Relaxed structures from a DFT study of N on S's site in free-standing monolayer SnS (puckered)

They can include metastable forms and reference structures, such as a clean host or a free molecule. Learned potentials proposed many of the starting structures, and made any amorphous part.

A slab (NS49Sn50, charge +1), relaxed in HSE06:
100
Lattice="19.8228 0 0 0 22.1929 0 0 0 19" pbc="T T F"
Sn 0.144 4.257 7.944
Sn 11.862 8.8 7.944
Sn 0.038 8.851 7.947
Sn 7.893 8.854 7.941
Sn 0.001 13.257 7.915
Sn 3.962 13.272 7.895
Sn 7.935 13.27 7.9
Sn 11.906 13.311 7.9
Sn 15.858 13.276 7.916
Sn 3.917 17.737 7.882
Sn 19.794 17.703 7.944
Sn 7.917 17.818 7.919
Sn 11.894 17.806 7.946
Sn 7.933 0.007 7.994
Sn 15.817 0.11 8.049
Sn 3.993 0.229 8.009
Sn 7.915 4.397 8.041
Sn 11.798 4.438 8.028
Sn 3.961 8.818 7.955
Sn 15.917 8.87 7.959
Sn 15.875 17.743 7.955
Sn 11.893 22.181 7.996
Sn 3.999 4.407 8.066
Sn 15.632 4.731 8.066
S 18.334 2.11 8.154
S 13.977 6.963 8.326
S 1.991 11.544 8.318
S 5.951 11.543 8.302
S 9.946 11.537 8.272
S 17.828 11.521 8.313
S 13.863 11.562 8.309
S 1.955 15.981 8.299
S 17.84 15.976 8.327
S 5.893 16.076 8.279
S 9.896 16.062 8.284
S 13.913 16.057 8.308
S 5.91 20.515 8.313
S 1.716 20.861 8.299
S 9.887 2.665 8.439
S 13.868 2.812 8.411
S 1.983 7.077 8.355
S 5.952 7.111 8.384
S 9.889 7.117 8.364
S 17.861 7.148 8.359
S 9.922 20.452 8.369
S 13.886 20.452 8.368
S 2.076 2.632 8.518
S 5.941 2.642 8.467
S 17.926 20.65 8.504
Sn 19.686 0.158 8.864
S 11.934 9.277 10.441
S -0.001 13.745 10.443
S 3.973 13.777 10.416
S 7.92 13.799 10.412
S 11.888 13.832 10.416
S 15.85 13.761 10.441
S 7.89 18.251 10.446
S 3.837 18.358 10.381
S 7.922 0.429 10.542
S 11.937 0.479 10.52
S 19.801 4.833 10.455
S 7.924 4.911 10.549
S 3.964 9.33 10.473
S 15.845 9.335 10.476
S 0.016 9.356 10.467
S 7.943 9.377 10.458
S 11.905 18.218 10.481
S 15.893 18.246 10.487
S 19.818 18.226 10.468
S 3.939 0.413 10.558
S 15.889 0.508 10.557
S 3.995 4.934 10.573
S 11.867 4.945 10.55
S 15.896 4.909 10.574
N 0.053 0.878 10.73
Sn 5.934 11.095 10.837
Sn 9.939 11.068 10.801
Sn 13.882 11.08 10.832
Sn 17.85 11.076 10.848
Sn 1.977 15.487 10.825
Sn 5.942 15.522 10.798
Sn 13.874 15.527 10.832
Sn 9.901 15.574 10.801
Sn 5.909 20.041 10.828
Sn 18.142 2.147 10.93
Sn 13.929 2.234 10.945
Sn 1.974 6.604 10.882
Sn 17.893 6.64 10.884
Sn 5.953 6.674 10.928
Sn 9.881 6.669 10.917
Sn 13.87 6.65 10.913
Sn 1.994 11.081 10.855
Sn 17.838 15.466 10.851
Sn 9.895 19.938 10.89
Sn 1.92 20.026 10.855
Sn 13.864 20 10.884
Sn 5.918 2.144 10.995
Sn 9.918 2.16 10.957
Sn 17.82 19.88 11.014
Sn 1.802 2.057 11.118

A slab (NS49Sn50, net moment 1 μB), relaxed in HSE06:
100
Lattice="19.8228 0 0 0 22.1929 0 0 0 19" pbc="T T F"
Sn 3.98 0.041 8.046
Sn 15.843 0.041 8.045
Sn 0 4.355 8.02
Sn 0 17.701 8.04
Sn 3.948 4.383 8.061
Sn 7.918 4.39 8.083
Sn 11.905 4.39 8.083
Sn 15.875 4.383 8.062
Sn 0 8.835 8.068
Sn 3.964 8.836 8.071
Sn 7.933 8.827 8.076
Sn 11.89 8.827 8.076
Sn 15.859 8.836 8.072
Sn 0 13.271 8.066
Sn 3.97 13.277 8.066
Sn 7.927 13.308 8.072
Sn 11.897 13.308 8.072
Sn 15.854 13.277 8.066
Sn 3.94 17.746 8.059
Sn 15.884 17.745 8.06
Sn 7.925 17.774 8.058
Sn 11.898 17.774 8.058
Sn 7.931 22.174 8.056
Sn 11.893 22.173 8.055
S 1.978 2.631 8.437
S 17.845 2.632 8.438
S 1.982 15.981 8.44
S 9.912 16.027 8.434
S 17.842 15.98 8.44
S 5.91 16.051 8.445
S 13.913 16.05 8.445
S 5.941 20.438 8.409
S 9.912 20.434 8.443
S 13.882 20.438 8.409
S 1.895 20.56 8.43
S 17.928 20.56 8.43
Sn 0 0.094 8.477
S 5.923 2.643 8.457
S 13.9 2.643 8.457
S 9.912 2.663 8.455
S 1.983 7.107 8.453
S 5.952 7.105 8.455
S 9.912 7.08 8.46
S 13.871 7.105 8.455
S 17.84 7.107 8.453
S 1.988 11.547 8.455
S 17.836 11.547 8.455
S 5.96 11.554 8.457
S 9.912 11.591 8.457
S 13.863 11.554 8.457
N 0 0.816 10.383
S 0.001 4.845 10.541
S 3.926 0.394 10.563
S 7.91 0.449 10.579
S 11.913 0.449 10.579
S 15.896 0.393 10.563
S 3.962 4.87 10.578
S 7.919 4.862 10.601
S 11.904 4.862 10.601
S 15.861 4.871 10.579
S 0 9.33 10.588
S 3.971 9.325 10.592
S 7.942 9.331 10.593
S 11.881 9.331 10.593
S 15.852 9.325 10.593
S 0 13.769 10.587
S 3.969 13.779 10.583
S 7.918 13.828 10.586
S 11.906 13.828 10.586
S 15.854 13.78 10.583
S 0 18.217 10.552
S 7.913 18.243 10.575
S 11.911 18.243 10.575
S 3.902 18.297 10.574
S 15.922 18.297 10.574
Sn 5.93 20.023 10.939
Sn 13.893 20.023 10.939
Sn 1.704 1.987 10.961
Sn 18.119 1.987 10.961
Sn 5.873 2.157 10.979
Sn 9.912 2.172 10.974
Sn 13.95 2.157 10.979
Sn 1.975 6.577 10.967
Sn 5.928 6.6 10.975
Sn 9.911 6.593 10.98
Sn 13.895 6.6 10.975
Sn 17.849 6.577 10.967
Sn 1.984 11.054 10.976
Sn 5.95 11.059 10.975
Sn 9.911 11.069 10.974
Sn 13.873 11.059 10.975
Sn 17.839 11.054 10.976
Sn 1.98 15.501 10.964
Sn 5.936 15.536 10.965
Sn 13.887 15.536 10.965
Sn 17.843 15.502 10.964
Sn 9.912 15.571 10.954
Sn 1.949 19.985 10.96
Sn 9.912 19.961 10.967
Sn 17.875 19.985 10.96

A slab (NS49Sn50, charge -1), relaxed in r2SCAN+rVV10:
100
Lattice="19.7938 0 0 0 21.7673 0 0 0 19" pbc="T T F"
Sn 3.943 21.676 7.934
Sn 15.85 21.678 7.937
Sn 0.001 4.293 7.974
Sn 3.939 4.339 8.028
Sn 15.857 4.339 8.032
Sn -0.002 17.42 8.014
Sn 7.916 21.748 8.018
Sn 11.88 21.748 8.019
Sn 19.792 0.115 8.096
Sn 7.899 4.338 8.057
Sn 11.896 4.338 8.058
Sn 0.001 8.705 8.078
Sn 3.961 8.713 8.087
Sn 7.923 8.724 8.108
Sn 11.873 8.724 8.108
Sn 15.835 8.714 8.089
Sn 0 13.072 8.085
Sn 3.964 13.08 8.097
Sn 7.916 13.095 8.119
Sn 11.878 13.095 8.12
Sn 15.83 13.079 8.098
Sn 3.934 17.445 8.075
Sn 7.916 17.411 8.071
Sn 11.88 17.411 8.071
Sn 15.859 17.446 8.076
S 2.006 2.612 8.387
S 5.925 2.595 8.429
S 13.871 2.597 8.431
S 17.791 2.613 8.389
S 1.96 19.993 8.411
S 5.97 19.975 8.42
S 13.825 19.977 8.424
S 17.834 19.993 8.412
S 9.898 2.615 8.456
S 1.985 6.986 8.487
S 5.953 6.998 8.508
S 9.898 6.978 8.512
S 13.843 6.998 8.509
S 17.81 6.986 8.487
S 1.984 11.347 8.516
S 5.946 11.348 8.536
S 13.849 11.347 8.537
S 17.811 11.345 8.517
S 9.898 11.371 8.545
S 1.985 15.68 8.489
S 5.923 15.705 8.525
S 9.898 15.666 8.526
S 13.872 15.704 8.526
S 17.808 15.68 8.49
S 9.898 20.023 8.463
N -0.001 0.611 10.146
S 3.94 0.332 10.442
S 15.857 0.332 10.444
S 7.898 0.437 10.537
S 11.897 0.438 10.537
S 0.002 4.736 10.515
S 0 17.851 10.533
S 3.966 4.765 10.563
S 7.907 4.763 10.585
S 11.888 4.763 10.587
S 15.832 4.765 10.567
S 0.002 9.155 10.604
S 3.959 9.155 10.615
S 7.928 9.166 10.634
S 11.867 9.165 10.634
S 15.837 9.153 10.617
S 0 13.524 10.608
S 3.957 13.527 10.621
S 7.909 13.537 10.646
S 11.886 13.537 10.647
S 15.838 13.526 10.622
S 3.92 17.915 10.602
S 7.917 17.876 10.589
S 11.878 17.875 10.588
S 15.874 17.915 10.604
Sn 1.633 1.785 10.868
Sn 18.166 1.786 10.87
Sn 5.829 2.122 10.945
Sn 13.966 2.12 10.946
Sn 1.928 19.653 10.933
Sn 17.865 19.654 10.935
Sn 9.897 2.15 10.977
Sn 1.962 6.439 11.001
Sn 17.835 6.44 11.001
Sn 5.912 6.488 11.024
Sn 9.898 6.483 11.024
Sn 13.884 6.487 11.025
Sn 1.977 10.88 11.038
Sn 17.819 10.879 11.039
Sn 1.972 15.27 11.018
Sn 5.93 15.269 11.047
Sn 13.864 15.269 11.047
Sn 17.822 15.269 11.019
Sn 5.913 19.645 10.969
Sn 9.898 19.605 10.997
Sn 13.882 19.646 10.972
Sn 5.933 10.883 11.055
Sn 9.897 10.899 11.066
Sn 13.861 10.883 11.056
Sn 9.897 15.277 11.052

A slab (NS49Sn50, charge -1), relaxed in r2SCAN+rVV10:
100
Lattice="19.7938 0 0 0 21.7673 0 0 0 19" pbc="T T F"
Sn 15.812 21.656 7.945
Sn 7.934 0.01 8.03
Sn 19.766 0.031 8.007
Sn 0.022 4.296 8.03
Sn 15.828 4.381 8.035
Sn 3.978 17.412 8.026
Sn 7.932 17.395 8.045
Sn 11.868 17.352 8.025
Sn 0.036 17.484 8.016
Sn 3.975 21.741 7.963
Sn 11.893 21.752 8.042
Sn 7.891 4.376 8.093
Sn 11.875 4.37 8.063
Sn -0.001 8.712 8.103
Sn 3.939 8.685 8.107
Sn 7.886 8.698 8.115
Sn 11.878 8.739 8.105
Sn 15.848 8.735 8.098
Sn 3.959 13.049 8.082
Sn 7.911 13.017 8.065
Sn 0.008 13.085 8.087
Sn 11.879 13.085 8.093
Sn 15.856 13.126 8.099
Sn 15.856 17.445 8.124
Sn 3.858 4.263 8.166
S 17.798 2.619 8.312
S 13.855 2.639 8.439
S 13.808 15.611 8.449
S 5.977 20.023 8.427
S 17.768 19.959 8.439
S 2.013 20.053 8.438
S 5.914 2.628 8.497
S 9.889 2.644 8.477
S 5.896 6.929 8.525
S 1.963 6.977 8.539
S 9.899 6.994 8.521
S 13.861 7 8.51
S 17.817 6.983 8.503
S 1.983 11.33 8.516
S 5.919 11.304 8.526
S 9.868 11.28 8.488
S 13.891 11.374 8.514
S 17.822 11.361 8.522
S 9.876 15.633 8.487
S 2.003 15.701 8.468
S 5.947 15.679 8.487
S 17.879 15.731 8.486
S 9.902 20.046 8.456
S 13.828 19.973 8.452
S 1.881 2.483 8.561
N 19.569 0.353 10.136
S 3.944 0.362 10.486
S 15.843 0.394 10.451
S 11.856 17.83 10.546
S 0.077 18.001 10.516
S 7.907 0.452 10.555
S 11.894 0.459 10.557
S 19.774 4.74 10.565
S 7.908 4.791 10.622
S 11.886 4.793 10.595
S 15.844 4.764 10.572
S 3.944 9.139 10.632
S 7.899 9.129 10.635
S 11.896 9.189 10.627
S 15.844 9.177 10.621
S 19.785 9.171 10.628
S 0.027 13.54 10.602
S 3.962 13.524 10.603
S 7.907 13.479 10.588
S 11.853 13.466 10.604
S 15.883 13.61 10.618
S 15.762 17.71 10.63
S 4.02 17.873 10.559
S 7.936 17.875 10.561
S 3.91 4.728 10.676
Sn 18.017 1.906 10.77
Sn 18.403 20.29 10.909
Sn 1.487 1.528 10.954
Sn 5.85 2.134 11.009
Sn 9.906 2.169 10.996
Sn 13.918 2.164 10.957
Sn 5.884 6.488 11.049
Sn 9.893 6.522 11.039
Sn 13.888 6.507 11.024
Sn 17.827 6.469 11.019
Sn 1.973 10.892 11.043
Sn 9.9 10.918 11.021
Sn 13.868 10.934 11.037
Sn 17.819 10.912 11.044
Sn 5.962 15.229 11.014
Sn 9.924 15.194 11.018
Sn 1.989 15.274 10.995
Sn 13.931 15.395 11.003
Sn 17.853 15.356 11.016
Sn 13.925 19.498 10.99
Sn 2.107 19.574 10.955
Sn 5.986 19.648 10.965
Sn 9.924 19.586 10.983
Sn 1.933 6.453 11.055
Sn 5.929 10.858 11.054

A slab (NS49Sn50, charge -1), relaxed in HSE06:
100
Lattice="19.8228 0 0 0 22.1929 0 0 0 19" pbc="T T F"
Sn 0.001 4.348 7.99
Sn 3.943 4.389 8.05
Sn -0.001 17.731 8.05
Sn 3.947 22.058 7.967
Sn 7.925 22.132 8.042
Sn 11.898 22.133 8.043
Sn 15.877 22.06 7.968
Sn 0.001 0.099 8.12
Sn 7.909 4.386 8.079
Sn 11.915 4.386 8.08
Sn 15.882 4.388 8.052
Sn 0 8.853 8.106
Sn 3.965 8.862 8.117
Sn 7.934 8.865 8.133
Sn 11.889 8.864 8.133
Sn 15.858 8.862 8.118
Sn 0 13.304 8.121
Sn 3.97 13.309 8.13
Sn 7.927 13.323 8.149
Sn 11.895 13.322 8.149
Sn 15.852 13.308 8.13
Sn 7.928 17.718 8.099
Sn 11.895 17.718 8.1
Sn 3.943 17.756 8.105
Sn 15.879 17.756 8.105
S 5.93 2.643 8.403
S 13.894 2.643 8.405
S 2.005 2.666 8.355
S 9.912 2.661 8.421
S 17.82 2.665 8.358
S 1.964 20.376 8.401
S 5.979 20.355 8.394
S 9.912 20.408 8.435
S 13.845 20.357 8.395
S 17.86 20.377 8.4
S 1.987 7.13 8.462
S 5.958 7.138 8.48
S 9.911 7.113 8.484
S 13.865 7.137 8.481
S 17.836 7.131 8.463
S 1.986 11.572 8.497
S 5.953 11.569 8.513
S 9.911 11.593 8.521
S 13.87 11.569 8.514
S 17.837 11.572 8.497
S 1.989 15.986 8.469
S 5.932 16.008 8.502
S 9.912 15.964 8.499
S 13.89 16.008 8.502
S 17.832 15.986 8.468
N 0.004 0.649 10.144
S 3.942 0.325 10.465
S 15.883 0.324 10.466
S 0.001 4.831 10.525
S 7.909 0.438 10.552
S 11.914 0.438 10.553
S 3.966 4.86 10.577
S 7.918 4.852 10.598
S 11.905 4.852 10.599
S 15.858 4.86 10.579
S 0.001 9.339 10.626
S 3.964 9.336 10.639
S 15.859 9.335 10.639
S 0 13.793 10.636
S 3.962 13.793 10.645
S 15.86 13.793 10.646
S -0.001 18.191 10.56
S 7.93 18.221 10.607
S 11.893 18.22 10.607
S 3.934 18.258 10.624
S 15.889 18.259 10.624
S 7.938 9.344 10.652
S 11.885 9.343 10.653
S 7.92 13.802 10.668
S 11.903 13.801 10.668
Sn 1.638 1.816 10.835
Sn 18.191 1.815 10.837
Sn 5.836 2.119 10.907
Sn 13.988 2.118 10.909
Sn 9.911 2.159 10.934
Sn 1.942 19.988 10.914
Sn 5.925 19.999 10.935
Sn 13.897 19.999 10.936
Sn 17.88 19.989 10.913
Sn 1.962 6.543 10.965
Sn 17.862 6.543 10.965
Sn 5.92 6.582 10.985
Sn 9.911 6.575 10.986
Sn 13.903 6.581 10.986
Sn 1.98 11.065 11.011
Sn 5.943 11.068 11.024
Sn 9.911 11.079 11.033
Sn 13.879 11.067 11.024
Sn 17.844 11.065 11.011
Sn 1.976 15.541 10.99
Sn 5.939 15.537 11.018
Sn 9.911 15.546 11.02
Sn 13.883 15.537 11.018
Sn 17.846 15.541 10.99
Sn 9.911 19.952 10.963

A slab (NS49Sn50, charge -1), relaxed in HSE06:
100
Lattice="19.8228 0 0 0 22.1929 0 0 0 19" pbc="T T F"
Sn 19.8 0.006 8.006
Sn 11.873 17.649 8.045
Sn 3.986 17.726 8.042
Sn 0.035 17.812 8.042
Sn 15.831 22.044 7.964
Sn 3.992 22.139 7.978
Sn 7.952 22.179 8.049
Sn 0.032 4.346 8.067
Sn 7.901 4.443 8.125
Sn 11.894 4.436 8.093
Sn 15.859 4.442 8.062
Sn 3.942 8.832 8.141
Sn 7.896 8.844 8.146
Sn 0 8.861 8.14
Sn 11.897 8.885 8.14
Sn 15.874 8.883 8.134
Sn 7.915 13.235 8.089
Sn 0.008 13.319 8.12
Sn 3.961 13.274 8.109
Sn 11.888 13.308 8.122
Sn 15.878 13.366 8.138
Sn 7.944 17.698 8.063
Sn 11.919 22.144 8.068
Sn 3.853 4.317 8.205
Sn 15.86 17.746 8.154
S 17.832 2.673 8.288
S 13.88 2.704 8.417
S 13.82 15.912 8.419
S 2.006 16.021 8.442
S 2.03 20.444 8.395
S 5.999 20.418 8.391
S 9.921 20.445 8.431
S 13.848 20.354 8.435
S 17.798 20.36 8.41
S 5.918 2.691 8.479
S 9.904 2.71 8.455
S 1.962 7.122 8.53
S 5.905 7.075 8.512
S 9.914 7.138 8.508
S 13.885 7.144 8.498
S 17.844 7.13 8.494
S 5.919 11.521 8.506
S 9.877 11.497 8.465
S 1.982 11.556 8.501
S 13.914 11.606 8.501
S 17.847 11.596 8.513
S 9.883 15.926 8.461
S 5.957 15.984 8.457
S 17.903 16.05 8.466
S 1.882 2.526 8.577
N 19.596 0.336 10.125
S 3.956 0.352 10.495
S 15.878 0.404 10.46
S 0.085 18.38 10.525
S 7.921 0.467 10.567
S 11.917 0.479 10.571
S 19.802 4.844 10.59
S 7.92 4.893 10.646
S 11.906 4.891 10.617
S 15.87 4.864 10.591
S 15.867 9.367 10.646
S 7.907 13.735 10.602
S 11.855 13.72 10.622
S 0.032 13.819 10.623
S 3.964 13.798 10.619
S 15.908 13.899 10.645
S 4.033 18.232 10.564
S 7.949 18.226 10.567
S 11.857 18.167 10.557
Sn 18.053 1.907 10.729
S 3.922 4.844 10.7
S 3.945 9.324 10.658
S 7.909 9.315 10.657
S 11.913 9.379 10.651
S 19.812 9.362 10.656
S 15.743 18.014 10.654
Sn 1.487 1.503 10.943
Sn 13.943 2.182 10.923
Sn 2.118 19.942 10.906
Sn 9.934 19.936 10.946
Sn 5.999 20.006 10.921
Sn 18.437 20.694 10.874
Sn 5.859 2.138 10.976
Sn 9.923 2.188 10.962
Sn 1.933 6.563 11.036
Sn 5.898 6.599 11.028
Sn 9.911 6.623 11.016
Sn 13.911 6.607 11.001
Sn 17.854 6.573 10.999
Sn 5.936 11.046 11.027
Sn 1.976 11.083 11.02
Sn 9.911 11.111 10.991
Sn 13.887 11.126 11.014
Sn 17.843 11.104 11.024
Sn 9.929 15.449 10.985
Sn 5.967 15.498 10.976
Sn 1.993 15.558 10.961
Sn 17.883 15.638 10.988
Sn 13.944 15.68 10.971
Sn 13.927 19.823 10.964

A slab (NS49Sn50, charge -2, net moment 1 μB), relaxed in r2SCAN+rVV10:
100
Lattice="19.7938 0 0 0 21.7673 0 0 0 19" pbc="T T F"
Sn 3.954 21.668 7.913
Sn 15.839 21.668 7.912
Sn 0 4.31 7.962
Sn 3.944 4.348 8.025
Sn 7.903 4.347 8.044
Sn 11.89 4.347 8.043
Sn 15.848 4.35 8.022
Sn 0 17.403 8.011
Sn 7.92 21.735 7.993
Sn 11.872 21.735 7.992
Sn -0.001 0.114 8.063
Sn 0 8.721 8.09
Sn 3.966 8.731 8.102
Sn 7.925 8.735 8.117
Sn 11.868 8.735 8.116
Sn 15.828 8.731 8.1
Sn 0 13.071 8.1
Sn 3.969 13.077 8.112
Sn 7.919 13.094 8.129
Sn 11.875 13.093 8.129
Sn 15.824 13.076 8.111
Sn 3.941 17.431 8.071
Sn 7.918 17.393 8.066
Sn 11.875 17.393 8.065
Sn 15.852 17.431 8.069
S 2.003 2.625 8.361
S 5.926 2.607 8.408
S 9.896 2.623 8.429
S 13.867 2.607 8.407
S 17.789 2.626 8.357
S 1.962 19.996 8.381
S 5.972 19.972 8.4
S 9.897 20.017 8.44
S 13.821 19.972 8.399
S 17.832 19.996 8.38
S 1.986 7.002 8.487
S 5.952 7.009 8.509
S 9.897 6.987 8.512
S 13.841 7.009 8.508
S 17.808 7.002 8.486
S 1.984 11.349 8.531
S 5.947 11.346 8.55
S 13.847 11.346 8.549
S 17.809 11.348 8.53
S 1.987 15.673 8.49
S 5.924 15.696 8.528
S 9.897 15.651 8.525
S 13.869 15.696 8.527
S 17.807 15.674 8.489
S 9.897 11.372 8.558
N -0.001 0.618 10.11
S 3.939 0.335 10.421
S 15.856 0.335 10.42
S 7.899 0.438 10.518
S 11.895 0.438 10.517
S -0.001 4.743 10.504
S 0 17.86 10.529
S 3.96 4.764 10.565
S 7.907 4.761 10.583
S 11.887 4.76 10.582
S 15.833 4.764 10.563
S 0 9.16 10.624
S 3.959 9.156 10.64
S 15.834 9.155 10.639
S -0.001 13.531 10.63
S 3.957 13.532 10.644
S 15.837 13.531 10.643
S 3.919 17.925 10.601
S 7.918 17.876 10.59
S 11.876 17.877 10.589
S 15.874 17.926 10.599
S 7.928 9.165 10.656
S 11.866 9.165 10.656
S 7.908 13.54 10.67
S 11.886 13.54 10.669
Sn 1.631 1.788 10.836
Sn 18.161 1.79 10.834
Sn 5.837 2.116 10.926
Sn 13.957 2.116 10.924
Sn 1.931 19.663 10.909
Sn 17.863 19.664 10.909
Sn 9.897 2.149 10.958
Sn 1.961 6.444 10.999
Sn 17.831 6.444 10.998
Sn 5.913 6.481 11.026
Sn 9.897 6.477 11.028
Sn 13.88 6.481 11.025
Sn 1.974 15.272 11.029
Sn 17.819 15.272 11.029
Sn 5.918 19.649 10.96
Sn 9.897 19.602 10.988
Sn 13.876 19.649 10.959
Sn 1.979 10.879 11.059
Sn 5.938 10.882 11.077
Sn 9.897 10.895 11.088
Sn 13.855 10.881 11.076
Sn 17.815 10.879 11.059
Sn 5.934 15.268 11.063
Sn 9.897 15.277 11.067
Sn 13.86 15.268 11.062

A slab (NS49Sn50, charge +2, net moment 1 μB), relaxed in HSE06:
100
Lattice="19.8228 0 0 0 22.1929 0 0 0 19" pbc="T T F"
Sn 7.934 0.018 7.943
Sn 0.157 4.262 7.937
Sn 3.959 8.817 7.946
Sn 11.87 8.809 7.933
Sn 7.898 8.862 7.927
Sn 3.93 17.683 7.88
Sn 7.921 17.777 7.91
Sn 15.827 0.097 8.009
Sn 3.984 0.246 7.97
Sn 7.92 4.401 8.024
Sn 11.803 4.437 8.012
Sn 0.035 8.85 7.954
Sn 15.922 8.872 7.964
Sn 0.006 13.282 8.017
Sn 3.966 13.287 7.986
Sn 7.941 13.274 7.963
Sn 11.908 13.322 7.97
Sn 15.863 13.301 8.01
Sn 15.876 17.709 7.974
Sn 19.804 17.671 7.966
Sn 11.898 17.777 7.951
Sn 11.903 22.182 7.952
S 18.35 2.092 8.109
Sn 4.008 4.417 8.059
Sn 15.638 4.729 8.054
S 5.907 20.528 8.237
S 13.984 6.957 8.303
S 1.981 7.063 8.335
S 9.897 7.117 8.331
S 5.951 11.547 8.344
S 9.952 11.534 8.311
S 5.908 16.032 8.332
S 9.897 16.036 8.33
S 13.888 20.441 8.323
S 9.921 20.453 8.292
S 1.728 20.851 8.277
S 9.888 2.663 8.421
S 13.869 2.809 8.389
S 5.954 7.106 8.355
S 17.863 7.139 8.356
S 17.836 11.54 8.367
S 1.992 11.557 8.371
S 13.872 11.576 8.355
S 1.968 15.945 8.361
S 17.848 15.947 8.384
S 13.909 16.023 8.358
S 2.093 2.647 8.521
S 5.949 2.645 8.457
S 17.929 20.628 8.487
Sn 19.689 0.136 8.829
S 11.942 9.253 10.444
S 7.89 18.285 10.434
S 3.854 18.374 10.371
S 3.95 0.397 10.529
S 7.921 0.401 10.506
S 11.934 0.454 10.491
S 15.888 0.491 10.531
S 19.805 4.822 10.462
S 7.93 4.922 10.536
S 11.867 4.943 10.54
S 0.018 9.331 10.488
S 3.963 9.299 10.48
S 7.946 9.349 10.46
S 15.85 9.316 10.493
S 0.008 13.745 10.548
S 3.984 13.764 10.511
S 7.929 13.778 10.484
S 11.884 13.822 10.491
S 15.852 13.761 10.538
S 0.007 18.23 10.484
S 11.901 18.242 10.485
S 15.89 18.248 10.501
S 4.008 4.942 10.57
S 15.89 4.899 10.573
N 0.045 0.858 10.7
Sn 5.912 20.074 10.748
Sn 9.944 11.039 10.841
Sn 1.931 20.034 10.84
Sn 9.895 19.974 10.82
Sn 13.868 20.022 10.848
Sn 9.923 2.142 10.942
Sn 18.134 2.139 10.865
Sn 13.932 2.224 10.925
Sn 1.979 6.604 10.866
Sn 13.87 6.649 10.893
Sn 17.892 6.628 10.885
Sn 5.961 6.688 10.902
Sn 9.888 6.678 10.887
Sn 1.997 11.049 10.908
Sn 5.938 11.061 10.88
Sn 13.886 11.056 10.879
Sn 17.854 11.051 10.903
Sn 1.99 15.487 10.907
Sn 5.957 15.507 10.87
Sn 13.871 15.528 10.902
Sn 17.841 15.476 10.929
Sn 9.902 15.564 10.862
Sn 5.92 2.13 10.988
Sn 17.822 19.887 11.013
Sn 1.789 2.031 11.12

A slab (NS49Sn50, charge +2, net moment 1 μB), relaxed in HSE06:
100
Lattice="19.8228 0 0 0 22.1929 0 0 0 19" pbc="T T F"
S 17.855 2.84 7.451
Sn 0.135 4.674 7.596
Sn 15.665 4.545 7.788
Sn 0.061 0.026 7.903
S 2.05 2.819 7.943
Sn 4.131 4.572 7.952
Sn 19.818 8.986 8.019
Sn 7.936 4.388 8.082
Sn 11.808 4.41 8.132
Sn 4.001 8.902 8.054
Sn 7.973 8.879 8.147
Sn 15.884 8.922 8.112
Sn 11.916 8.814 8.167
Sn 7.976 13.051 8.249
Sn 3.989 13.277 8.215
Sn 19.814 13.361 8.24
Sn 3.92 22.026 8.192
S 1.895 7.113 8.348
S 17.895 7.122 8.305
Sn 11.933 13.234 8.301
Sn 15.858 13.356 8.3
Sn 4.062 17.559 8.299
Sn 7.93 22.146 8.347
Sn 0.06 17.618 8.412
Sn 11.852 17.644 8.438
Sn 7.971 17.683 8.408
Sn 15.908 22.13 8.359
S 5.919 2.708 8.493
S 13.868 2.704 8.512
S 13.988 7.043 8.49
S 9.966 7.063 8.543
S 5.948 7.161 8.474
S 5.962 11.306 8.535
S 1.989 11.569 8.531
Sn 11.956 22.19 8.481
S 9.882 2.679 8.62
S 9.993 11.31 8.588
S 13.917 11.494 8.629
S 17.826 11.582 8.587
S 2.109 15.798 8.623
Sn 15.793 17.661 8.56
S 6.062 15.869 8.715
S 13.785 15.868 8.744
S 9.888 15.898 8.779
S 17.825 15.932 8.771
S 5.907 20.424 8.77
S 1.866 20.474 8.793
S 18.007 20.597 8.812
S 9.946 20.485 8.869
S 14.013 20.543 9.103
Sn 18.075 2.624 9.822
N 19.652 1.128 9.913
Sn 1.662 2.177 10.299
S 16.276 4.537 10.308
S 19.717 4.474 10.273
S 3.896 4.988 10.491
S 7.868 4.932 10.606
S 3.818 9.145 10.628
S 19.816 9.341 10.568
S 3.697 0.683 10.657
S 11.948 4.926 10.685
S 12.072 9.083 10.746
S 7.964 9.219 10.708
S 15.949 9.24 10.664
S 4.078 13.543 10.741
S 7.793 0.58 10.833
S 16.546 0.98 10.821
Sn 17.899 6.552 10.78
S 7.96 13.404 10.804
S 11.844 13.536 10.822
S 0.033 13.711 10.784
S 15.856 13.725 10.849
S 4.032 18.06 10.833
S 11.876 0.758 10.935
Sn 2.143 6.932 10.866
S 0.227 17.822 10.923
S 7.921 18.217 10.938
Sn 5.81 2.378 11.046
Sn 5.917 6.672 11.005
Sn 13.758 6.899 11.009
Sn 1.932 11.102 11.05
S 11.832 18.127 10.977
Sn 13.677 2.687 11.076
Sn 9.802 6.673 11.065
Sn 5.945 10.997 11.068
Sn 9.933 11.005 11.122
Sn 13.975 11.009 11.136
Sn 17.873 11.07 11.096
S 15.687 17.814 11.08
Sn 18.742 21.643 11.059
Sn 9.76 2.321 11.197
Sn 5.976 15.24 11.217
Sn 1.951 15.539 11.195
Sn 9.935 15.23 11.272
Sn 13.948 15.535 11.308
Sn 17.859 15.464 11.3
Sn 1.981 19.658 11.291
Sn 5.924 19.877 11.286
Sn 9.898 19.921 11.37
Sn 13.925 19.634 11.549
